Relaxed crystal structures

Zr3C2Bi (P63/mmc), relaxed in r2SCAN:
{"group": "P6_3/mmc", "cell": {"a": 3.424, "c": 19.898}, "sites": [["Zr", "2a", 0, 0, 0], ["Zr", "4f", "1/3", "2/3", 0.127], ["C", "4f", "1/3", "2/3", 0.5702], ["Bi", "2b", 0, 0, 0.25]]}

ZrMo3B2C2 (Amm2), relaxed in r2SCAN:
{"group": "Amm2", "cell": {"a": 3.154, "b": 3.182, "c": 17.535}, "sites": [["Zr", "2a", 0, 0, 0], ["Mo", "2a", 0, 0, 0.2424], ["Mo", "2b", 0.5, 0, 0.3801], ["Mo", "2b", 0.5, 0, 0.6264], ["B", "2a", 0, 0, 0.8422], ["B", "2b", 0.5, 0, 0.784], ["C", "2a", 0, 0, 0.1273], ["C", "2b", 0.5, 0, 0.5041]]}

Zr4PbC3 (R-3m), relaxed in r2SCAN:
{"group": "R-3m", "cell": {"a": 3.383, "c": 38.462}, "sites": [["Zr", "6c", 0, 0, 0.133], ["Zr", "6c", 0, 0, 0.3988], ["Pb", "3a", 0, 0, 0], ["C", "3b", 0, 0, 0.5], ["C", "6c", 0, 0, 0.2387]]}

Zr2PbC (P63/mmc), relaxed in PBEsol:
{"group": "P6_3/mmc", "cell": {"a": 3.369, "c": 14.785}, "sites": [["Zr", "4f", "1/3", "2/3", 0.5824], ["Pb", "2c", "1/3", "2/3", 0.25], ["C", "2a", 0, 0, 0]]}

Zr3NbC4 (R-3m), relaxed in r2SCAN:
{"group": "R-3m", "cell": {"a": 3.286, "c": 32.248}, "sites": [["Zr", "3a", 0, 0, 0], ["Zr", "6c", 0, 0, 0.2487], ["Nb", "3b", 0, 0, 0.5], ["C", "6c", 0, 0, 0.1277], ["C", "6c", 0, 0, 0.3759]]}

Zr3NbC4 (Pm-3m), relaxed in r2SCAN:
{"group": "Pm-3m", "cell": {"a": 4.649}, "sites": [["Nb", "1a", 0, 0, 0], ["Zr", "3c", 0, 0.5, 0.5], ["C", "1b", 0.5, 0.5, 0.5], ["C", "3d", 0.5, 0, 0]]}

ZrAl4C4 (P-3m1), relaxed in r2SCAN:
{"group": "P-3m1", "cell": {"a": 3.34, "c": 21.992}, "sites": [["Zr", "2d", "1/3", "2/3", 0.0618], ["Al", "2c", 0, 0, 0.1662], ["Al", "2c", 0, 0, 0.3519], ["Al", "2d", "1/3", "2/3", 0.5452], ["Al", "2d", "1/3", "2/3", 0.7314], ["C", "1a", 0, 0, 0], ["C", "1b", 0, 0, 0.5], ["C", "2c", 0, 0, 0.2542], ["C", "2d", "1/3", "2/3", 0.6323], ["C", "2d", "1/3", "2/3", 0.8747]]}
